Relaxed structures from a DFT study of AlMe2Cl adsorbed on hydroxylated monoclinic ZrO2(-111), with 4.5 bridging OH per nm²

They can include metastable forms and reference structures, such as a clean host or a free molecule. Learned potentials proposed many of the starting structures, and made any amorphous part.

A slab (AlC2ClH18O78Zr36), relaxed in r2SCAN+rVV10 with the first 45 atoms held:
136
Lattice="11.9703 0 0 -4.9808 11.1149 0 0 0 31" pbc="T T F"
H 0.136 2.003 5.001
H 6.455 5.707 5.001
H 0.808 9.414 5
H 7.439 2.711 5.131
H 1.79 6.416 5.131
H -3.862 10.115 5.135
O -0.314 2.757 5.399
O 6.005 6.461 5.4
O 0.357 10.167 5.4
O 7.946 3.331 5.665
O 2.297 7.037 5.664
O -3.355 10.739 5.665
O 10.665 0.424 6.316
O 5.014 4.129 6.315
O -0.636 7.834 6.316
O 4.149 0.677 6.63
O 8.146 0.699 6.563
Zr 9.684 2.355 6.648
O -1.501 4.382 6.631
O 2.496 4.404 6.561
Zr 4.033 6.059 6.648
O -3.155 8.109 6.562
O 4.819 8.087 6.63
Zr -1.617 9.764 6.647
Zr 3.741 2.632 7.046
Zr -1.91 6.337 7.046
Zr 4.411 10.042 7.046
Zr 6.226 0.108 7.101
Zr 0.575 3.813 7.1
Zr 6.894 7.518 7.101
O 1.75 2.014 7.175
O 8.07 5.719 7.178
O 2.42 9.424 7.178
Zr 0.501 0.4 7.405
Zr 6.821 4.106 7.405
Zr 1.17 7.811 7.405
O 5.89 2.14 7.743
O 0.24 5.845 7.743
O 6.559 9.55 7.743
O -0.659 2.231 8.026
O 5.661 5.936 8.027
O 0.011 9.641 8.027
O 8.57 3.07 8.241
O 2.919 6.775 8.241
O -2.731 10.48 8.24
O 3.798 3.025 8.975
O -1.851 6.721 8.986
O 4.472 10.433 8.996
O 6.692 0.19 9.317
O 1.027 3.905 9.306
O 7.351 7.597 9.325
O 0.236 0.315 9.542
O 6.567 4.021 9.546
O 0.917 7.733 9.546
Zr 5.56 2.026 9.832
Zr -0.088 5.742 9.842
Zr 6.216 9.448 9.877
O 4.246 0.462 9.995
O -1.408 4.173 10.011
O 4.912 7.874 10.007
Zr -0.277 2.334 10.147
Zr 6.041 6.041 10.177
Zr 0.392 9.757 10.17
Zr 8.626 3.558 10.27
Zr 2.97 7.268 10.261
Zr -2.681 10.968 10.253
O 4.092 5.435 10.424
O -1.553 9.136 10.418
O 9.753 1.735 10.454
Zr 8.454 0.144 10.604
Zr 2.768 3.871 10.565
Zr -2.877 7.57 10.579
O 1.772 1.883 10.858
O 8.113 5.567 10.898
O 2.452 9.297 10.903
O 7.3 1.987 11.088
O 1.651 5.706 11.103
O -3.988 9.401 11.094
O 4.502 2.865 11.407
O -1.108 6.592 11.44
O 5.207 10.288 11.49
O -0.212 2.886 12.171
O 6.104 6.561 12.189
O 0.459 10.264 12.196
O 3.342 7.371 12.392
O -2.302 11.074 12.376
O 9.002 3.638 12.475
O 8.155 0.1 12.728
O 2.442 3.761 12.672
O -3.208 7.457 12.687
Zr 1.549 1.767 13.011
Zr 7.844 5.484 13.038
Zr 2.189 9.207 13.04
O 0.237 0.19 13.124
O 6.527 3.911 13.097
Zr 7.65 2.1 13.261
Zr 4.551 3.278 13.337
Zr 2.146 5.809 13.321
O 0.943 7.601 13.27
Zr -3.56 9.501 13.296
Zr -1.062 6.999 13.372
Zr 5.283 10.686 13.514
Zr -1.196 3.652 13.739
O 5.775 1.512 13.775
O 0.195 5.216 13.799
O 4.184 5.237 13.772
Zr 4.977 7.268 13.774
O -1.466 8.945 13.758
O 6.491 8.896 13.782
Zr -0.695 10.964 13.779
O 3.318 1.757 14.099
O -2.317 5.473 14.123
O 3.988 9.171 14.111
O 9.676 1.638 14.151
O 0.436 2.55 14.67
O 1.051 10.01 14.749
O 6.694 6.25 14.755
O 3.016 6.851 15.025
O -2.706 10.537 14.984
O 7.965 2.985 15.209
H 0.161 1.875 15.318
H 7.199 6.777 15.384
H 1.546 10.521 15.402
H 1.751 0.043 15.505
H 2.571 7.591 15.454
H 7.304 3.481 15.696
Al 9.302 1.862 15.959
Cl 6.146 11.111 16.082
H -1.276 4.238 16.185
H 3.211 10.713 16.478
C 10.424 3.32 16.73
C 8.142 0.596 16.933
H 7.093 0.911 16.992
H -0.63 2.979 17.214
H 9.766 3.713 17.519
H 8.488 0.44 17.959

A slab (AlC2ClH18O78Zr36), relaxed in r2SCAN+rVV10 with the first 45 atoms held:
136
Lattice="11.9703 0 0 -4.9808 11.1149 0 0 0 31" pbc="T T F"
H 0.136 2.003 5.001
H 6.455 5.707 5.001
H 0.808 9.414 5
H 7.439 2.711 5.131
H 1.79 6.416 5.131
H -3.862 10.115 5.135
O -0.314 2.757 5.399
O 6.005 6.461 5.4
O 0.357 10.167 5.4
O 7.946 3.331 5.665
O 2.297 7.037 5.664
O -3.355 10.739 5.665
O 10.665 0.424 6.316
O 5.014 4.129 6.315
O -0.636 7.834 6.316
O 4.149 0.677 6.63
O 8.146 0.699 6.563
Zr 9.684 2.355 6.648
O -1.501 4.382 6.631
O 2.496 4.404 6.561
Zr 4.033 6.059 6.648
O -3.155 8.109 6.562
O 4.819 8.087 6.63
Zr -1.617 9.764 6.647
Zr 3.741 2.632 7.046
Zr -1.91 6.337 7.046
Zr 4.411 10.042 7.046
Zr 6.226 0.108 7.101
Zr 0.575 3.813 7.1
Zr 6.894 7.518 7.101
O 1.75 2.014 7.175
O 8.07 5.719 7.178
O 2.42 9.424 7.178
Zr 0.501 0.4 7.405
Zr 6.821 4.106 7.405
Zr 1.17 7.811 7.405
O 5.89 2.14 7.743
O 0.24 5.845 7.743
O 6.559 9.55 7.743
O -0.659 2.231 8.026
O 5.661 5.936 8.027
O 0.011 9.641 8.027
O 8.57 3.07 8.241
O 2.919 6.775 8.241
O -2.731 10.48 8.24
O 3.8 3.016 8.986
O -1.848 6.729 8.995
O 4.468 10.435 8.975
O 6.677 0.2 9.306
O 1.032 3.893 9.325
O 7.362 7.6 9.317
O 0.247 0.316 9.546
O 6.567 4.028 9.546
O 0.906 7.725 9.542
Zr 5.562 2.037 9.843
Zr 6.229 9.436 9.832
Zr -0.103 5.744 9.876
O 4.242 0.468 10.011
O -1.408 4.169 10.007
O 4.916 7.872 9.996
Zr 0.393 9.744 10.148
Zr -0.279 2.337 10.177
Zr 6.042 6.053 10.17
Zr 8.621 3.563 10.261
Zr 2.969 7.263 10.253
Zr -2.675 10.968 10.269
O 9.743 1.73 10.423
O 4.098 5.431 10.419
O -1.548 9.145 10.454
Zr 8.418 0.166 10.565
Zr 2.773 3.865 10.579
Zr -2.847 7.554 10.605
O 1.793 1.862 10.898
O 8.102 5.593 10.903
O 2.441 9.293 10.859
O 7.301 2.002 11.103
O 1.662 5.697 11.094
O -4 9.397 11.088
O 4.542 2.887 11.44
O 5.172 10.275 11.407
O -1.113 6.584 11.489
O -0.216 2.856 12.189
O 6.11 6.56 12.196
O 0.458 10.297 12.171
O 8.992 3.666 12.392
O 3.348 7.37 12.376
O -2.298 11.049 12.474
O 8.093 0.056 12.672
O 2.443 3.752 12.687
O -3.145 7.51 12.728
Zr 1.525 1.779 13.038
Zr 7.839 5.502 13.04
Zr 2.219 9.178 13.012
O 0.207 0.206 13.095
O 0.907 7.601 13.123
Zr 7.796 2.105 13.321
O 6.593 3.896 13.269
Zr 2.09 5.796 13.296
Zr -3.651 9.511 13.261
Zr 5.22 10.688 13.337
Zr 4.589 3.294 13.372
Zr -1.037 6.981 13.514
Zr -0.527 11.062 13.738
O 5.845 1.511 13.798
O 9.834 1.533 13.772
Zr -1.342 3.563 13.774
O 0.171 5.192 13.781
O 4.184 5.24 13.758
Zr 4.956 7.259 13.78
O 6.445 8.923 13.775
O 3.333 1.768 14.123
O -2.332 5.466 14.11
O 3.988 9.168 14.099
O -1.624 9.05 14.151
O 6.702 6.304 14.749
O 1.104 9.96 14.671
O 0.375 2.545 14.754
O 8.667 3.148 15.025
O 2.946 6.833 14.984
O -3.334 10.399 15.208
H 0.83 9.286 15.319
H 0.879 3.07 15.385
H 7.198 6.813 15.403
H 8.222 3.888 15.454
H 2.423 7.456 15.504
H -3.992 10.9 15.693
Al -2 9.272 15.958
Cl -0.177 7.406 16.082
H 4.373 0.529 16.19
H -3.115 7.006 16.457
C -0.879 10.726 16.736
C -3.169 8.001 16.917
H 7.752 8.316 16.966
H 0.038 10.385 17.219
H 3.445 0.006 17.525
H -2.834 7.839 17.947

A slab (AlC2ClH18O78Zr36), relaxed in r2SCAN+rVV10 with the first 45 atoms held:
136
Lattice="11.9703 0 0 -4.9808 11.1149 0 0 0 31" pbc="T T F"
H 0.136 2.003 5.001
H 6.455 5.707 5.001
H 0.808 9.414 5
H 7.439 2.711 5.131
H 1.79 6.416 5.131
H -3.862 10.115 5.135
O -0.314 2.757 5.399
O 6.005 6.461 5.4
O 0.357 10.167 5.4
O 7.946 3.331 5.665
O 2.297 7.037 5.664
O -3.355 10.739 5.665
O 10.665 0.424 6.316
O 5.014 4.129 6.315
O -0.636 7.834 6.316
O 4.149 0.677 6.63
O 8.146 0.699 6.563
Zr 9.684 2.355 6.648
O -1.501 4.382 6.631
O 2.496 4.404 6.561
Zr 4.033 6.059 6.648
O -3.155 8.109 6.562
O 4.819 8.087 6.63
Zr -1.617 9.764 6.647
Zr 3.741 2.632 7.046
Zr -1.91 6.337 7.046
Zr 4.411 10.042 7.046
Zr 6.226 0.108 7.101
Zr 0.575 3.813 7.1
Zr 6.894 7.518 7.101
O 1.75 2.014 7.175
O 8.07 5.719 7.178
O 2.42 9.424 7.178
Zr 0.501 0.4 7.405
Zr 6.821 4.106 7.405
Zr 1.17 7.811 7.405
O 5.89 2.14 7.743
O 0.24 5.845 7.743
O 6.559 9.55 7.743
O -0.659 2.231 8.026
O 5.661 5.936 8.027
O 0.011 9.641 8.027
O 8.57 3.07 8.241
O 2.919 6.775 8.241
O -2.731 10.48 8.24
O 3.803 3.013 8.99
O -1.854 6.712 8.983
O 4.458 10.403 8.994
O 6.684 0.188 9.326
O 1.036 3.9 9.316
O 7.345 7.609 9.315
O 0.238 0.31 9.543
O 6.558 4.015 9.546
O 0.919 7.726 9.543
Zr -0.096 5.735 9.838
Zr 6.228 9.443 9.848
Zr 5.558 2.033 9.864
O 4.248 0.468 10.027
O -1.399 4.17 10.037
O 4.916 7.871 10.051
Zr -0.282 2.332 10.169
Zr 6.048 6.036 10.166
Zr 0.389 9.747 10.172
Zr 8.619 3.545 10.256
Zr 2.974 7.261 10.273
Zr -2.682 10.968 10.258
O 9.733 1.715 10.395
O 4.09 5.437 10.436
O -1.565 9.148 10.397
Zr 8.421 0.151 10.597
Zr 2.786 3.849 10.576
Zr -2.874 7.579 10.576
O 1.782 1.871 10.879
O 8.12 5.575 10.852
O 2.442 9.266 10.912
O 7.301 1.987 11.115
O 1.649 5.701 11.109
O -4.001 9.407 11.113
O -1.075 6.665 11.415
O 4.54 2.902 11.464
O 5.212 10.301 11.451
O -0.252 2.741 12.187
O 6.119 6.501 12.186
O 0.432 10.205 12.201
O 8.983 3.646 12.389
O -2.32 11.064 12.397
O 3.274 7.357 12.486
O 8.073 0.033 12.698
O 2.442 3.741 12.674
O -3.199 7.446 12.666
Zr 1.5 1.767 13.029
Zr 7.872 5.46 13.003
Zr 2.169 9.191 13.066
O 6.556 3.882 13.234
O 0.267 0.159 13.314
Zr 7.723 2.073 13.336
Zr 2.046 5.728 13.268
Zr -3.512 9.49 13.329
Zr 4.566 3.306 13.431
Zr -1.074 6.944 13.37
Zr 5.253 10.673 13.393
O 0.962 7.545 13.538
O 0.076 5.119 13.558
O 5.789 1.491 13.784
O 9.814 1.499 13.793
Zr -1.369 3.528 13.771
Zr 5.071 7.295 13.773
O -1.472 8.917 13.795
O 6.514 8.893 13.827
Zr -0.688 10.983 13.786
O 4.056 5.329 13.887
O 3.298 1.783 14.111
O -2.337 5.472 14.138
O 3.982 9.153 14.13
O 0.386 2.606 14.748
O 6.803 6.235 14.681
O 1.012 10.021 14.779
O 8.617 3.138 15.01
O -2.614 10.558 15.035
H 0.901 3.223 15.287
H 0.756 9.266 15.321
H 1.919 0.194 15.442
H 8.165 3.876 15.434
H 7.204 6.668 15.438
H 5.707 4.191 15.648
O 4.519 7.128 15.904
H 4.228 3.228 16.03
Cl 1.819 5.435 15.988
H 4.201 7.974 16.235
C 4.927 3.996 16.394
Al 3.955 5.66 16.819
H 5.428 3.531 17.248
C 3.693 6.192 18.681
H 3.09 7.1 18.785
H 4.644 6.382 19.19
H 3.182 5.413 19.256

A slab (AlC2ClH18O78Zr36), relaxed in r2SCAN+rVV10 with the first 45 atoms held:
136
Lattice="11.9703 0 0 -4.9808 11.1149 0 0 0 31" pbc="T T F"
H 0.136 2.003 5.001
H 6.455 5.707 5.001
H 0.808 9.414 5
H 7.439 2.711 5.131
H 1.79 6.416 5.131
H -3.862 10.115 5.135
O -0.314 2.757 5.399
O 6.005 6.461 5.4
O 0.357 10.167 5.4
O 7.946 3.331 5.665
O 2.297 7.037 5.664
O -3.355 10.739 5.665
O 10.665 0.424 6.316
O 5.014 4.129 6.315
O -0.636 7.834 6.316
O 4.149 0.677 6.63
O 8.146 0.699 6.563
Zr 9.684 2.355 6.648
O -1.501 4.382 6.631
O 2.496 4.404 6.561
Zr 4.033 6.059 6.648
O -3.155 8.109 6.562
O 4.819 8.087 6.63
Zr -1.617 9.764 6.647
Zr 3.741 2.632 7.046
Zr -1.91 6.337 7.046
Zr 4.411 10.042 7.046
Zr 6.226 0.108 7.101
Zr 0.575 3.813 7.1
Zr 6.894 7.518 7.101
O 1.75 2.014 7.175
O 8.07 5.719 7.178
O 2.42 9.424 7.178
Zr 0.501 0.4 7.405
Zr 6.821 4.106 7.405
Zr 1.17 7.811 7.405
O 5.89 2.14 7.743
O 0.24 5.845 7.743
O 6.559 9.55 7.743
O -0.659 2.231 8.026
O 5.661 5.936 8.027
O 0.011 9.641 8.027
O 8.57 3.07 8.241
O 2.919 6.775 8.241
O -2.731 10.48 8.24
O 3.799 3.027 8.972
O -1.852 6.715 8.988
O 4.471 10.43 8.996
O 6.692 0.188 9.315
O 1.025 3.908 9.308
O 7.352 7.596 9.327
O 0.235 0.313 9.543
O 6.568 4.02 9.547
O 0.918 7.733 9.545
Zr 5.561 2.025 9.83
Zr -0.088 5.742 9.842
Zr 6.216 9.45 9.88
O 4.246 0.463 9.997
O -1.407 4.173 10.026
O 4.912 7.874 10.011
Zr -0.276 2.334 10.155
Zr 6.042 6.04 10.176
Zr 0.392 9.758 10.166
Zr -2.683 10.966 10.249
Zr 8.626 3.553 10.274
Zr 2.971 7.269 10.26
O 4.09 5.439 10.422
O -1.554 9.135 10.414
O 9.752 1.733 10.45
Zr 8.455 0.142 10.605
Zr 2.767 3.873 10.561
Zr -2.877 7.57 10.581
O 1.775 1.881 10.851
O 8.116 5.561 10.903
O 2.451 9.295 10.904
O 7.301 1.984 11.086
O 1.648 5.713 11.11
O -3.988 9.399 11.096
O 4.501 2.872 11.396
O -1.094 6.608 11.441
O 5.208 10.289 11.494
O -0.22 2.858 12.182
O 6.105 6.555 12.187
O 0.464 10.257 12.19
O 3.324 7.376 12.398
O -2.303 11.066 12.374
O 8.997 3.626 12.494
O 8.155 0.093 12.728
O 2.436 3.759 12.664
O -3.205 7.454 12.685
Zr 1.545 1.763 13.004
Zr 7.84 5.476 13.04
Zr 2.19 9.212 13.04
O 0.238 0.179 13.126
O 6.526 3.904 13.116
Zr 7.645 2.086 13.271
Zr 4.545 3.271 13.325
Zr 2.155 5.807 13.324
Zr -3.561 9.495 13.303
Zr -1.064 6.988 13.374
O 0.954 7.6 13.364
Zr 5.283 10.687 13.527
O 5.755 1.489 13.708
O 4.183 5.234 13.746
Zr -1.197 3.647 13.768
O 0.194 5.207 13.792
Zr 4.984 7.267 13.775
O -1.465 8.931 13.784
O 6.494 8.893 13.792
Zr -0.702 10.976 13.763
O 3.312 1.765 14.098
O -2.323 5.473 14.126
O 3.992 9.162 14.108
O 9.656 1.629 14.179
O 0.462 2.536 14.664
O 6.692 6.251 14.754
O 1.036 10.046 14.754
O 3.08 6.834 15.045
O -2.697 10.541 14.986
O 7.89 2.901 15.248
H 0.193 1.868 15.32
H 7.195 6.768 15.39
H 0.814 9.37 15.402
H 1.762 0.058 15.495
H 2.685 7.595 15.481
H 7.206 3.333 15.761
Al 9.341 1.96 15.986
H -0.935 4.334 16.045
Cl 11.125 0.011 16.076
C -1.465 3.51 16.54
H 7.923 0.079 16.937
H -0.703 3.069 17.191
H 9.787 4.034 17.184
C 8.389 0.969 17.379
H 7.578 1.556 17.824
H 9.034 0.614 18.185

A slab (H12O78Zr36), relaxed in r2SCAN+rVV10 with the first 45 atoms held:
126
Lattice="11.9703 0 0 -4.9808 11.1149 0 0 0 27" pbc="T T F"
H 0.136 2.003 5.001
H 6.455 5.707 5.001
H 0.808 9.414 5
H 7.439 2.711 5.131
H 1.79 6.416 5.131
H -3.862 10.115 5.135
O -0.314 2.757 5.399
O 6.005 6.461 5.4
O 0.357 10.167 5.4
O 7.946 3.331 5.665
O 2.297 7.037 5.664
O -3.355 10.739 5.665
O 10.665 0.424 6.316
O 5.014 4.129 6.315
O -0.636 7.834 6.316
O 4.149 0.677 6.63
O 8.146 0.699 6.563
Zr 9.684 2.355 6.648
O -1.501 4.382 6.631
O 2.496 4.404 6.561
Zr 4.033 6.059 6.648
O -3.155 8.109 6.562
O 4.819 8.087 6.63
Zr -1.617 9.764 6.647
Zr 3.741 2.632 7.046
Zr -1.91 6.337 7.046
Zr 4.411 10.042 7.046
Zr 6.226 0.108 7.101
Zr 0.575 3.813 7.1
Zr 6.894 7.518 7.101
O 1.75 2.014 7.175
O 8.07 5.719 7.178
O 2.42 9.424 7.178
Zr 0.501 0.4 7.405
Zr 6.821 4.106 7.405
Zr 1.17 7.811 7.405
O 5.89 2.14 7.743
O 0.24 5.845 7.743
O 6.559 9.55 7.743
O -0.659 2.231 8.026
O 5.661 5.936 8.027
O 0.011 9.641 8.027
O 8.57 3.07 8.241
O 2.919 6.775 8.241
O -2.731 10.48 8.24
O 3.796 3.01 8.99
O -1.854 6.719 8.986
O 4.466 10.421 8.989
O 6.685 0.195 9.32
O 1.036 3.899 9.317
O 7.354 7.607 9.319
O 0.243 0.316 9.545
O 6.561 4.019 9.546
O 0.911 7.725 9.546
Zr 5.562 2.031 9.846
Zr -0.088 5.734 9.843
Zr 6.232 9.44 9.843
O 4.247 0.464 10.017
O -1.405 4.17 10.011
O 4.916 7.874 10.018
Zr -0.282 2.341 10.169
Zr 6.036 6.044 10.172
Zr 0.387 9.749 10.17
Zr 8.619 3.556 10.263
Zr 2.968 7.258 10.264
Zr -2.682 10.968 10.263
O 9.742 1.726 10.419
O 4.092 5.429 10.417
O -1.561 9.139 10.419
Zr 8.425 0.16 10.587
Zr 2.775 3.864 10.588
Zr -2.878 7.572 10.584
O 1.776 1.875 10.889
O 8.096 5.579 10.885
O 2.448 9.282 10.887
O 7.303 1.994 11.115
O 1.652 5.697 11.112
O -4.002 9.41 11.119
O 4.543 2.883 11.444
O -1.113 6.593 11.432
O 5.221 10.303 11.439
O -0.221 2.835 12.19
O 6.09 6.533 12.198
O 0.444 10.237 12.196
O 9.001 3.658 12.398
O 3.339 7.357 12.399
O -2.323 11.074 12.402
O 8.099 0.045 12.689
O 2.446 3.749 12.693
O -3.211 7.46 12.685
Zr 1.528 1.793 13.031
Zr 7.843 5.487 13.026
Zr 2.194 9.183 13.025
O 0.279 0.178 13.345
Zr 7.775 2.082 13.336
O 6.595 3.878 13.264
Zr 2.112 5.78 13.34
O 0.94 7.58 13.28
Zr -3.527 9.496 13.333
Zr 4.606 3.257 13.384
Zr -1.054 6.963 13.369
Zr 5.269 10.658 13.379
O 9.842 1.499 13.824
Zr -1.344 3.565 13.779
O 0.171 5.18 13.8
O 4.192 5.215 13.793
Zr 4.967 7.238 13.791
O -1.462 8.924 13.775
Zr -0.673 10.95 13.789
O 5.855 1.489 13.874
O 6.513 8.894 13.863
O 3.335 1.751 14.107
O -2.336 5.485 14.123
O 3.992 9.168 14.118
O 0.35 2.571 14.771
O 6.71 6.266 14.766
O 1.064 9.972 14.765
O 8.668 3.148 15.033
O 3.009 6.838 15.033
O -2.588 10.537 15.051
H 0.018 1.802 15.248
H 7.222 6.889 15.292
H 1.573 10.598 15.291
H 8.218 3.902 15.431
H 2.556 7.588 15.436
H 1.995 0.196 15.463
